Relaxed structures from a DFT study of As on In's site in InGaAs2 (P-4m2)

They can include metastable forms and reference structures, such as a clean host or a free molecule. Learned potentials proposed many of the starting structures, and made any amorphous part.

A periodic cell (As129Ga64In63, charge +1, net moment 1 μB), relaxed in DD-r2SCAN (8% exact exchange):
256
Lattice="-16.578 0 11.8196 16.578 0 11.8196 0 16.578 -11.8196" pbc="T T T"
As -0.001 14.55 -10.251
In -0.001 8.296 -5.915
In -4.141 12.441 -5.917
In -0.001 12.44 -5.908
In 4.14 12.441 -5.917
As -0.001 6.223 -4.319
As -4.142 10.366 -4.322
As -0.001 10.365 -4.319
As 4.14 10.366 -4.322
As -8.297 14.506 -4.311
As -4.148 14.504 -4.311
As -0.001 14.505 -4.31
As 4.147 14.504 -4.311
As 8.296 14.506 -4.311
Ga -2.074 6.234 -2.964
Ga 2.073 6.234 -2.964
Ga -6.216 10.364 -2.958
Ga -2.073 10.367 -2.958
Ga 2.072 10.367 -2.958
Ga 6.214 10.364 -2.958
Ga -6.223 14.505 -2.951
Ga -2.076 14.507 -2.95
Ga 2.074 14.507 -2.95
Ga 6.222 14.505 -2.951
Ga -10.368 14.503 -2.949
Ga 10.366 14.503 -2.949
As -2.073 8.295 -1.595
As 2.072 8.295 -1.595
As -6.217 12.433 -1.594
As -2.073 12.434 -1.593
As 2.071 12.434 -1.594
As 6.215 12.433 -1.594
As -0.001 0 0
In -0.001 4.137 -0.029
In -4.157 4.156 0
In 4.155 4.156 0
In -8.29 8.289 0
In -4.147 8.293 -0.002
In -0.001 8.275 -0.002
In 4.146 8.293 -0.002
In 8.288 8.289 0
In -12.423 12.422 0
In -8.286 12.431 0.002
In -4.145 12.434 0
In -0.001 12.426 0
In 4.143 12.434 0
In 8.284 12.431 0.002
In 12.422 12.422 0
As -0.001 2.028 1.569
As -4.161 2.082 1.595
As 4.159 2.082 1.595
As -8.293 6.217 1.596
As -4.149 6.221 1.595
As -0.001 6.19 1.592
As 4.147 6.221 1.595
As 8.291 6.217 1.596
As -0.001 10.35 1.593
As -12.431 10.357 1.595
As -8.287 10.361 1.596
As -4.145 10.362 1.594
As 4.144 10.362 1.594
As 8.285 10.361 1.596
As 12.429 10.357 1.595
As -12.418 14.496 1.595
As -8.284 14.505 1.595
As -4.144 14.506 1.594
As -0.001 14.502 1.591
As 4.143 14.506 1.594
As 8.283 14.505 1.595
As 12.417 14.496 1.595
Ga -2.076 6.211 2.949
Ga 2.074 6.211 2.949
Ga -14.503 10.367 2.949
Ga 14.502 10.367 2.949
Ga -2.106 2.047 2.956
Ga 2.105 2.046 2.956
Ga 6.233 2.073 2.964
Ga -10.365 6.215 2.959
Ga -6.222 6.218 2.956
Ga 6.221 6.218 2.956
Ga 10.364 6.215 2.959
Ga -10.357 10.36 2.956
Ga -6.214 10.363 2.959
Ga -2.074 10.355 2.952
Ga 2.072 10.355 2.952
Ga 6.213 10.363 2.959
Ga 10.356 10.36 2.956
Ga -14.473 14.531 2.956
Ga -10.345 14.504 2.964
Ga -6.212 14.505 2.958
Ga -2.071 14.503 2.951
Ga 2.07 14.503 2.951
Ga 6.21 14.506 2.958
Ga 10.343 14.505 2.964
Ga 14.472 14.531 2.956
As -2.078 0 4.331
As 2.076 0 4.331
As -6.22 4.146 4.318
As -2.062 4.13 4.3
As 2.06 4.13 4.3
As 6.218 4.146 4.318
As -10.361 8.288 4.316
As -6.218 8.289 4.316
As -2.072 8.282 4.312
As 2.071 8.282 4.312
As 6.217 8.289 4.316
As 10.36 8.289 4.316
As -14.518 12.448 4.3
As -10.359 12.432 4.318
As -6.212 12.437 4.322
As -2.075 12.43 4.312
As 2.073 12.43 4.312
As 6.211 12.437 4.322
As 10.358 12.432 4.318
As 14.516 12.448 4.3
In -8.297 0 5.915
In -4.16 0 5.923
In -0.001 0 5.924
In 4.159 0 5.923
In 8.295 0 5.915
In -12.442 4.141 5.917
In -8.293 4.144 5.914
In -4.141 4.137 5.903
In -0.001 4.138 5.911
In 4.14 4.137 5.903
In 8.292 4.144 5.914
In 12.44 4.141 5.917
In -12.434 8.293 5.906
In -8.29 8.289 5.91
In -4.145 8.285 5.906
In -0.001 8.282 5.905
In 4.144 8.285 5.906
In 8.288 8.289 5.91
In 12.433 8.293 5.906
In -8.286 12.434 5.914
In -4.138 12.437 5.918
In -0.001 12.418 5.898
In 4.136 12.437 5.917
In 8.285 12.434 5.914
As -12.448 2.061 7.52
As -8.297 2.072 7.508
As -4.148 2.074 7.508
As -0.001 2.072 7.51
As 4.147 2.074 7.508
As 8.295 2.072 7.508
As 12.447 2.061 7.52
As -12.433 6.219 7.502
As -8.289 6.217 7.504
As -4.142 6.212 7.498
As -0.001 6.213 7.501
As 4.14 6.212 7.498
As 8.288 6.217 7.504
As 12.432 6.219 7.502
As -8.29 10.361 7.504
As -4.146 10.359 7.502
As -0.001 10.355 7.501
As 4.145 10.359 7.502
As 8.289 10.361 7.504
As -4.131 14.517 7.52
As -0.001 14.501 7.489
As 4.129 14.517 7.52
Ga -14.532 2.105 8.863
Ga -10.367 2.075 8.871
Ga -6.223 2.073 8.869
Ga -2.076 2.071 8.87
Ga 2.074 2.071 8.869
Ga 6.222 2.073 8.868
Ga 10.366 2.075 8.871
Ga 14.531 2.105 8.863
Ga -10.36 6.222 8.864
Ga -6.216 6.214 8.861
Ga -2.073 6.211 8.862
Ga 2.072 6.211 8.862
Ga 6.214 6.214 8.861
Ga 10.359 6.222 8.864
Ga -2.074 10.344 8.856
Ga 2.073 10.344 8.856
Ga -6.219 10.356 8.864
Ga 6.218 10.356 8.864
Ga -2.047 14.472 8.864
Ga 2.046 14.472 8.864
As -10.388 0 10.228
As -6.229 0 10.227
As -2.077 0 10.229
As 2.075 0 10.229
As 6.227 0 10.227
As 10.387 0 10.228
As -10.358 4.148 10.225
As -6.217 4.145 10.226
As -2.073 4.144 10.226
As 2.071 4.144 10.226
As 6.215 4.145 10.226
As 10.356 4.148 10.225
As -14.497 4.16 10.225
As 14.496 4.16 10.225
As -10.362 8.292 10.224
As -6.218 8.286 10.224
As -2.073 8.283 10.225
As 2.072 8.283 10.225
As 6.216 8.286 10.224
As 10.36 8.292 10.224
As -6.222 12.43 10.225
As -2.082 12.418 10.225
As 2.081 12.418 10.225
As 6.22 12.43 10.225
In -12.441 0 11.849
In -8.303 0 11.822
In -4.152 0 11.82
In -0.001 0 11.82
In 4.151 0 11.82
In 8.302 0 11.822
In 12.44 0 11.849
In -8.286 4.147 11.822
In -4.145 4.144 11.82
In 4.143 4.144 11.82
In 8.284 4.147 11.822
In -0.001 4.152 11.82
In -4.147 8.285 11.818
In -0.001 8.303 11.818
In 4.146 8.285 11.818
In -0.001 12.441 11.791
As -8.284 2.073 13.415
As -4.144 2.072 13.414
As -0.001 2.076 13.411
As 4.143 2.072 13.414
As 8.283 2.073 13.415
As -4.146 6.216 13.414
As -0.001 6.228 13.412
As 4.144 6.216 13.414
As -0.001 10.387 13.411
Ga -6.212 2.072 14.778
Ga -2.071 2.075 14.77
Ga 2.07 2.075 14.77
Ga 6.21 2.072 14.778
Ga 10.344 2.074 14.784
Ga -2.073 6.223 14.771
Ga 2.072 6.222 14.771
As -10.356 0 16.139
As -6.213 0 16.139
As -2.073 0 16.13
As 2.072 0 16.13
As 6.212 0 16.139
As 10.354 0 16.139
As -6.212 4.141 16.142
As -2.075 4.147 16.132
As 2.074 4.147 16.132
As 6.211 4.141 16.142
As -2.072 8.296 16.131
As 2.071 8.296 16.131
In -4.139 0 17.728
In -0.001 0 17.716
In 4.137 0 17.728
In -0.001 4.159 17.717
As -0.001 2.077 19.309
As -2.028 0 22.071
As 2.027 0 22.071

A periodic cell (As129Ga64In63, charge +2), relaxed in r2SCAN:
256
Lattice="-16.6121 0 11.8449 16.6121 0 11.8449 0 16.6121 -11.8449" pbc="T T T"
As -0.001 14.62 -10.333
In -0.001 8.32 -5.932
In -4.146 12.477 -5.942
In -0.001 12.473 -5.924
In 4.144 12.477 -5.942
As -0.001 6.243 -4.33
As -4.146 10.395 -4.34
As -0.001 10.392 -4.333
As 4.144 10.395 -4.34
As -8.32 14.536 -4.317
As -4.158 14.534 -4.32
As -0.001 14.537 -4.317
As 4.157 14.534 -4.32
As 8.318 14.536 -4.317
Ga -2.081 6.266 -2.979
Ga 2.08 6.266 -2.979
Ga -6.225 10.391 -2.97
Ga -2.077 10.397 -2.969
Ga 2.076 10.397 -2.969
Ga 6.224 10.391 -2.97
Ga -6.24 14.535 -2.956
Ga -2.082 14.54 -2.955
Ga 2.08 14.54 -2.955
Ga 6.238 14.535 -2.956
Ga -10.392 14.528 -2.95
Ga 10.391 14.528 -2.95
As -2.079 8.321 -1.601
As 2.077 8.321 -1.601
As -6.227 12.46 -1.599
As -2.077 12.463 -1.599
As 2.075 12.463 -1.599
As 6.225 12.46 -1.599
In -0.001 4.164 -0.059
As -0.001 0 0
In -4.177 4.176 0
In 4.175 4.176 0
In -8.307 8.306 0
In -4.158 8.316 -0.004
In -0.001 8.289 -0.006
In 4.156 8.316 -0.004
In 8.305 8.306 0
In -12.437 12.436 0
In -0.001 12.449 -0.001
In 12.435 12.436 0
In -8.297 12.455 0.004
In -4.152 12.461 0
In 4.15 12.461 0
In 8.295 12.455 0.004
As -0.001 1.993 1.512
As -4.19 2.096 1.599
As 4.188 2.096 1.599
As -8.315 6.23 1.603
As -4.162 6.24 1.6
As -0.001 6.194 1.597
As 4.16 6.24 1.6
As 8.314 6.23 1.603
As -12.452 10.373 1.6
As -8.298 10.383 1.603
As -4.153 10.386 1.6
As -0.001 10.366 1.597
As 4.152 10.386 1.6
As 8.297 10.383 1.603
As 12.45 10.373 1.6
As -12.424 14.516 1.599
As -8.292 14.534 1.601
As -4.15 14.536 1.599
As -0.001 14.53 1.595
As 4.148 14.536 1.599
As 8.29 14.534 1.601
As 12.422 14.516 1.599
Ga -2.137 2.029 2.951
Ga 2.135 2.029 2.951
Ga -10.392 6.225 2.97
Ga -6.241 6.234 2.963
Ga -2.085 6.221 2.95
Ga 2.083 6.221 2.95
Ga 6.24 6.234 2.963
Ga 10.39 6.225 2.97
Ga -14.529 10.392 2.95
Ga -10.372 10.379 2.963
Ga -6.222 10.388 2.97
Ga -2.078 10.373 2.957
Ga 2.076 10.373 2.957
Ga 6.221 10.388 2.97
Ga 10.371 10.379 2.963
Ga 14.527 10.392 2.95
Ga -10.347 14.532 2.979
Ga -6.216 14.536 2.97
Ga -2.073 14.531 2.956
Ga 2.072 14.531 2.956
Ga 6.214 14.536 2.97
Ga 10.346 14.532 2.979
Ga -14.477 14.584 2.951
Ga 14.475 14.584 2.951
As -2.084 0 4.342
As 2.083 0 4.342
As -2.054 4.123 4.286
As 2.052 4.123 4.286
As -6.237 4.157 4.328
As 6.235 4.157 4.328
As -10.382 8.305 4.324
As -6.232 8.308 4.324
As -2.077 8.293 4.317
As 2.075 8.293 4.317
As 6.23 8.308 4.324
As 10.38 8.305 4.324
As -14.56 12.489 4.286
As -10.377 12.456 4.328
As -6.218 12.467 4.34
As -2.079 12.455 4.32
As 2.078 12.455 4.32
As 6.216 12.467 4.34
As 10.375 12.456 4.328
As 14.558 12.489 4.286
In -8.321 0 5.933
In -4.18 0 5.939
In -0.001 0 5.941
In 4.178 0 5.939
In 8.319 0 5.933
In -12.477 4.145 5.942
In -4.146 4.136 5.903
In -0.001 4.14 5.921
In 4.144 4.136 5.903
In 12.476 4.145 5.942
In -8.315 4.154 5.93
In 8.313 4.154 5.93
In -12.459 8.314 5.915
In -8.307 8.306 5.923
In -4.154 8.299 5.915
In -0.001 8.293 5.912
In 4.153 8.299 5.915
In 8.305 8.306 5.923
In 12.458 8.314 5.915
In -0.001 12.433 5.906
In -8.299 12.459 5.93
In -4.136 12.468 5.942
In 4.135 12.468 5.942
In 8.298 12.459 5.93
As -8.32 2.076 7.528
As -4.158 2.079 7.525
As -0.001 2.076 7.528
As 4.157 2.079 7.525
As 8.318 2.076 7.528
As -12.456 6.236 7.517
As -8.305 6.231 7.521
As -4.146 6.217 7.505
As -0.001 6.22 7.512
As 4.144 6.217 7.505
As 8.304 6.231 7.521
As 12.455 6.236 7.517
As -8.308 10.381 7.521
As -4.158 10.376 7.517
As -0.001 10.369 7.515
As 4.156 10.376 7.517
As 8.307 10.381 7.521
As -0.001 14.529 7.503
As -12.49 2.053 7.559
As 12.489 2.053 7.559
As -4.124 14.559 7.559
As 4.122 14.559 7.559
Ga -14.585 2.136 8.895
Ga -10.392 2.084 8.895
Ga -6.24 2.077 8.889
Ga -2.082 2.073 8.89
Ga 2.08 2.073 8.89
Ga 6.238 2.077 8.889
Ga 10.391 2.084 8.895
Ga 14.583 2.136 8.895
Ga -10.379 6.241 8.882
Ga -6.225 6.222 8.875
Ga -2.077 6.215 8.876
Ga 2.076 6.215 8.876
Ga 6.224 6.222 8.875
Ga 10.378 6.241 8.882
Ga -2.081 10.347 8.866
Ga 2.08 10.347 8.866
Ga -6.234 10.372 8.882
Ga 6.233 10.372 8.882
Ga -2.029 14.476 8.895
Ga 2.028 14.476 8.895
As -10.419 0 10.249
As -6.247 0 10.248
As 6.245 0 10.248
As 10.418 0 10.249
As -2.077 4.149 10.246
As 2.075 4.149 10.246
As -14.517 4.189 10.246
As -10.373 4.162 10.246
As -6.227 4.153 10.246
As 6.225 4.153 10.246
As 10.372 4.162 10.246
As 14.515 4.189 10.246
As -10.383 8.315 10.242
As -6.231 8.298 10.242
As -2.079 8.291 10.244
As 2.077 8.291 10.244
As 6.229 8.298 10.242
As 10.382 8.315 10.242
As -2.097 12.423 10.246
As 2.095 12.423 10.246
As -6.241 12.451 10.246
As 6.239 12.451 10.246
As -2.083 0 10.251
As 2.081 0 10.251
In -4.164 0 11.846
In -0.001 0 11.845
In 4.163 0 11.846
In -8.297 4.157 11.849
In -4.152 4.151 11.845
In -0.001 4.163 11.844
In 4.15 4.151 11.845
In 8.295 4.157 11.849
In -4.158 8.296 11.841
In -0.001 8.323 11.838
In 4.156 8.296 11.841
In -0.001 12.448 11.786
In -12.449 0 11.904
In -8.324 0 11.852
In 8.322 0 11.852
In 12.447 0 11.904
As -8.292 2.078 13.446
As -4.15 2.076 13.444
As -0.001 2.082 13.439
As 4.148 2.076 13.444
As 8.29 2.078 13.446
As -4.153 6.226 13.444
As -0.001 6.246 13.442
As 4.152 6.226 13.444
As -0.001 10.418 13.442
Ga -10.347 2.081 14.824
Ga -6.216 2.077 14.815
Ga -2.073 2.081 14.8
Ga 2.072 2.081 14.8
Ga 6.214 2.077 14.815
Ga 10.346 2.081 14.824
Ga -2.078 6.239 14.801
Ga 2.076 6.239 14.801
As -10.37 0 16.175
As -6.221 0 16.178
As -2.076 0 16.162
As 2.075 0 16.162
As 6.219 0 16.178
As 10.368 0 16.175
As -6.218 4.145 16.185
As 6.216 4.145 16.185
As -2.079 4.158 16.165
As 2.078 4.158 16.165
As -2.077 8.319 16.162
As 2.075 8.319 16.162
In -0.001 0 17.749
In -4.14 0 17.769
In 4.139 0 17.769
In -0.001 4.179 17.751
As -0.001 2.084 19.348
As -1.993 0 22.178
As 1.992 0 22.178

A periodic cell (As129Ga64In63, charge +1, net moment 1 μB), relaxed in r2SCAN:
256
Lattice="-16.6121 0 11.8449 16.6121 0 11.8449 0 16.6121 -11.8449" pbc="T T T"
As -0.001 14.58 -10.271
In -0.001 8.313 -5.928
In -4.15 12.467 -5.93
In -0.001 12.466 -5.921
In 4.149 12.467 -5.93
As -0.001 6.236 -4.328
As -4.15 10.388 -4.33
As -0.001 10.387 -4.327
As 4.149 10.388 -4.33
As -8.314 14.536 -4.319
As -4.157 14.534 -4.32
As -0.001 14.535 -4.318
As 4.155 14.534 -4.32
As 8.313 14.536 -4.319
Ga -2.078 6.247 -2.97
Ga 2.077 6.247 -2.97
Ga -6.229 10.386 -2.965
Ga -2.077 10.388 -2.964
Ga 2.076 10.388 -2.964
Ga 6.227 10.386 -2.965
Ga -10.389 14.533 -2.955
Ga -6.236 14.535 -2.957
Ga -2.08 14.537 -2.956
Ga 2.079 14.537 -2.956
Ga 6.235 14.535 -2.957
Ga 10.388 14.532 -2.955
As -2.078 8.312 -1.599
As 2.076 8.312 -1.599
As -6.23 12.459 -1.598
As -2.077 12.46 -1.598
As 2.076 12.46 -1.598
As 6.228 12.459 -1.598
As -0.001 0 0
In -0.001 4.146 -0.029
In -4.165 4.164 0
In 4.164 4.164 0
In -8.307 8.306 0
In -4.156 8.31 -0.002
In -0.001 8.292 -0.002
In 4.155 8.31 -0.002
In 8.305 8.306 0
In -12.449 12.448 0
In 12.447 12.448 0
In -8.303 12.457 0.002
In -4.154 12.459 0
In -0.001 12.452 0
In 4.152 12.459 0
In 8.301 12.457 0.002
As -0.001 2.032 1.573
As -4.17 2.086 1.599
As 4.168 2.086 1.599
As -8.31 6.23 1.601
As -4.157 6.234 1.6
As -0.001 6.203 1.596
As 4.156 6.234 1.6
As 8.308 6.23 1.601
As -12.456 10.378 1.6
As -8.304 10.382 1.601
As -4.154 10.383 1.599
As -0.001 10.371 1.597
As 4.153 10.383 1.599
As 8.302 10.382 1.601
As 12.455 10.378 1.6
As -12.444 14.526 1.599
As -8.301 14.535 1.6
As -4.153 14.536 1.598
As -0.001 14.532 1.596
As 4.152 14.536 1.598
As 8.3 14.535 1.6
As 12.442 14.526 1.599
Ga -2.11 2.05 2.963
Ga 2.109 2.05 2.963
Ga 6.246 2.078 2.971
Ga -10.386 6.228 2.965
Ga -6.235 6.231 2.963
Ga -2.08 6.224 2.956
Ga 2.079 6.224 2.956
Ga 6.234 6.231 2.963
Ga 10.385 6.228 2.965
Ga -14.533 10.388 2.956
Ga -10.378 10.381 2.963
Ga -6.227 10.384 2.965
Ga -2.078 10.376 2.958
Ga 2.076 10.376 2.958
Ga 6.226 10.384 2.965
Ga 10.377 10.381 2.963
Ga 14.532 10.388 2.956
Ga -10.366 14.534 2.971
Ga -6.224 14.535 2.965
Ga -2.076 14.533 2.957
Ga 2.074 14.533 2.957
Ga 6.223 14.535 2.965
Ga 10.365 14.534 2.971
Ga -14.503 14.561 2.963
Ga 14.502 14.561 2.963
As -2.082 0 4.339
As 2.081 0 4.34
As -2.066 4.138 4.308
As 2.064 4.138 4.308
As -6.233 4.154 4.326
As 6.231 4.154 4.326
As -10.383 8.306 4.324
As -6.231 8.306 4.324
As -2.077 8.299 4.32
As 2.075 8.299 4.32
As 6.229 8.306 4.324
As 10.381 8.306 4.324
As -14.548 12.473 4.308
As -10.381 12.458 4.326
As -6.225 12.462 4.331
As -2.079 12.456 4.32
As 2.078 12.456 4.32
As 6.224 12.462 4.331
As 10.379 12.458 4.326
As 14.546 12.473 4.308
In -8.314 0 5.928
In -4.169 0 5.935
In -0.001 0 5.937
In 4.167 0 5.935
In 8.313 0 5.928
In -12.467 4.149 5.93
In -4.15 4.145 5.915
In -0.001 4.146 5.924
In 4.149 4.145 5.915
In 12.466 4.149 5.93
In -8.311 4.153 5.926
In 8.309 4.153 5.926
In -12.46 8.31 5.919
In -8.307 8.306 5.923
In -4.154 8.302 5.919
In -0.001 8.299 5.917
In 4.152 8.302 5.919
In 8.305 8.306 5.923
In 12.458 8.31 5.919
In -0.001 12.444 5.91
In -8.303 12.459 5.926
In -4.146 12.463 5.93
In 4.145 12.463 5.93
In 8.302 12.459 5.926
As -12.474 2.065 7.537
As -8.314 2.076 7.525
As -4.157 2.078 7.525
As -0.001 2.077 7.527
As 4.155 2.078 7.525
As 8.313 2.076 7.525
As 12.473 2.065 7.537
As -12.459 6.232 7.519
As -8.306 6.23 7.521
As -4.15 6.224 7.515
As -0.001 6.225 7.518
As 4.149 6.224 7.515
As 8.305 6.23 7.521
As 12.457 6.232 7.519
As -8.307 10.382 7.521
As -4.155 10.38 7.519
As -0.001 10.376 7.517
As 4.153 10.38 7.519
As 8.306 10.382 7.521
As -4.139 14.547 7.538
As -0.001 14.531 7.506
As 4.138 14.547 7.538
Ga -14.562 2.11 8.883
Ga -10.389 2.079 8.89
Ga -6.236 2.077 8.888
Ga -2.08 2.075 8.889
Ga 2.079 2.075 8.889
Ga 6.235 2.077 8.888
Ga 10.388 2.079 8.89
Ga 14.561 2.11 8.882
Ga -10.382 6.234 8.883
Ga -6.229 6.226 8.88
Ga -2.077 6.224 8.881
Ga 2.076 6.224 8.881
Ga 6.227 6.226 8.88
Ga 10.38 6.234 8.883
Ga -6.232 10.378 8.883
Ga -2.078 10.365 8.875
Ga 2.077 10.365 8.875
Ga 6.23 10.378 8.883
Ga -2.051 14.503 8.883
Ga 2.05 14.503 8.883
As -10.41 0 10.249
As -6.242 0 10.248
As -2.081 0 10.25
As 2.079 0 10.25
As 6.241 0 10.248
As 10.408 0 10.249
As -14.527 4.169 10.246
As -10.379 4.157 10.246
As -6.23 4.153 10.247
As -2.077 4.152 10.247
As 2.076 4.152 10.247
As 6.228 4.153 10.247
As 10.378 4.157 10.246
As 14.525 4.169 10.246
As -10.383 8.309 10.245
As -6.231 8.303 10.245
As -2.078 8.3 10.246
As 2.076 8.3 10.246
As 6.229 8.303 10.244
As 10.382 8.309 10.245
As -2.087 12.443 10.246
As 2.085 12.443 10.246
As -6.235 12.455 10.246
As 6.233 12.455 10.246
In -8.321 0 11.847
In -4.161 0 11.845
In -0.001 0 11.845
In 4.16 0 11.845
In 8.32 0 11.847
In -8.303 4.155 11.847
In -4.154 4.153 11.845
In -0.001 4.16 11.845
In 4.152 4.153 11.845
In 8.301 4.155 11.847
In -4.156 8.302 11.843
In -0.001 8.32 11.843
In 4.155 8.302 11.843
In -0.001 12.466 11.816
In -12.467 0 11.875
In 12.466 0 11.875
As -8.301 2.077 13.445
As -4.153 2.076 13.443
As -0.001 2.08 13.441
As 4.152 2.077 13.443
As 8.3 2.077 13.445
As -4.154 6.229 13.444
As -0.001 6.241 13.442
As 4.153 6.229 13.444
As -0.001 10.409 13.441
Ga -6.224 2.077 14.81
Ga -2.076 2.079 14.802
Ga 2.074 2.079 14.802
Ga 6.223 2.077 14.81
Ga 10.365 2.078 14.815
Ga -2.078 6.236 14.803
Ga 2.076 6.236 14.803
As -10.377 0 16.173
As -6.226 0 16.172
As -2.078 0 16.163
As 2.076 0 16.163
As 6.225 0 16.172
As 10.376 0 16.173
As -6.225 4.15 16.176
As 6.224 4.15 16.176
As -2.079 4.156 16.165
As 2.078 4.156 16.165
As -2.077 8.313 16.165
As 2.075 8.313 16.165
In -4.147 0 17.766
In -0.001 0 17.753
In 4.146 0 17.766
In -0.001 4.168 17.755
As -0.001 2.081 19.351
As -2.033 0 22.117
As 2.032 0 22.117
